Relaxed surfaces of ScZr2N2 (R-3m)

Miller indices refer to the conventional cell with roughly a = 3.2 Å, c = 22.9 Å. A slab's termination, or an adsorbate's site, needn't be the most stable one. Unless it was free, the lattice is the bulk crystal's, which may come from another functional.

A (01-15) slab (10 N, 5 Sc and 10 Zr atoms, net moment 2.6 μB), relaxed in r2SCAN+rVV10:
25
Lattice="3.2414 0 0 1.6207 9.1045 0 0 0 25.2141" pbc="T T F"
Zr 1.621 6.387 7.615
N 3.241 4.941 7.71
Sc 1.62 3.336 7.944
N 3.241 1.743 7.974
Zr 1.62 0.266 8.123
Zr 3.241 5.084 10.002
N 1.62 3.476 10.087
N 1.621 0.314 10.29
Sc 3.241 1.924 10.269
Zr 1.621 7.824 10.416
Zr 1.62 3.608 12.379
N 3.241 2.029 12.497
Sc 1.621 0.45 12.607
N 1.621 7.975 12.717
Zr 3.242 6.396 12.835
Zr 3.241 2.18 14.798
N 1.621 0.586 14.924
Sc 1.621 8.08 14.945
N 3.242 6.528 15.127
Zr 1.621 4.92 15.212
Zr 1.621 0.633 17.092
N 1.621 8.261 17.24
Sc 3.242 6.667 17.27
N 1.621 5.062 17.504
Zr 3.241 3.617 17.6

A (01-18) slab (12 N, 6 Sc and 12 Zr atoms, net moment 3.7 μB), relaxed in r2SCAN+rVV10:
30
Lattice="3.2414 0 0 0 10.8184 0 0 0 25.9713" pbc="T T F"
Zr 0 3.842 7.614
N 1.621 5.298 7.756
Sc 0 6.889 8.059
N 1.621 8.508 8.165
Zr 0 9.963 8.376
Zr 1.621 1.809 9.545
N 0 3.409 9.705
Sc 1.621 4.999 10.026
N 0 6.564 10.179
Zr 1.621 8.156 10.437
Zr 0 10.706 11.503
N 1.621 1.464 11.729
Sc 0 3.049 11.986
N 1.621 4.615 12.221
Zr 0 6.19 12.431
Zr 1.621 8.784 13.54
N 0 10.359 13.75
Sc 1.621 1.107 13.985
N 0 2.692 14.243
Zr 1.621 4.268 14.468
Zr 0 6.818 15.535
N 1.621 8.411 15.792
Sc 0 9.975 15.945
N 1.621 0.747 16.266
Zr 0 2.347 16.426
Zr 1.621 5.012 17.595
N 0 6.466 17.807
Sc 1.621 8.086 17.912
N 0 9.676 18.215
Zr 1.621 0.313 18.357

A (0 1 -1 11) slab (12 N, 6 Sc and 12 Zr atoms, net moment 6.9 μB), relaxed in r2SCAN+rVV10:
30
Lattice="3.2414 0 0 1.6207 12.9207 0 0 0 25.2978" pbc="T T F"
Zr 3.241 3.219 7.657
N 1.621 4.612 8.023
Sc 3.241 6.129 8.567
N 1.621 7.703 8.914
Zr 1.621 0.882 9.183
Zr 3.241 9.115 9.328
N 3.241 2.421 9.672
Sc 1.621 3.946 10.229
N 3.241 5.474 10.611
Zr 1.621 11.609 10.873
Zr 1.621 7.005 11.104
N 1.621 0.213 11.304
Sc 3.241 1.724 11.817
N 1.621 3.239 12.324
Zr 3.241 9.385 12.483
Zr 3.241 4.779 12.814
N 1.621 10.926 12.974
Sc 3.241 12.441 13.481
N 3.241 1.031 13.994
Zr 1.621 7.159 14.194
Zr 1.621 2.556 14.425
N 3.241 8.69 14.687
Sc 1.621 10.218 15.068
N 3.241 11.743 15.626
Zr 3.241 5.049 15.97
Zr 3.241 0.361 16.115
N 1.621 6.461 16.384
Sc 3.241 8.036 16.731
N 1.621 9.552 17.275
Zr 3.241 10.945 17.641
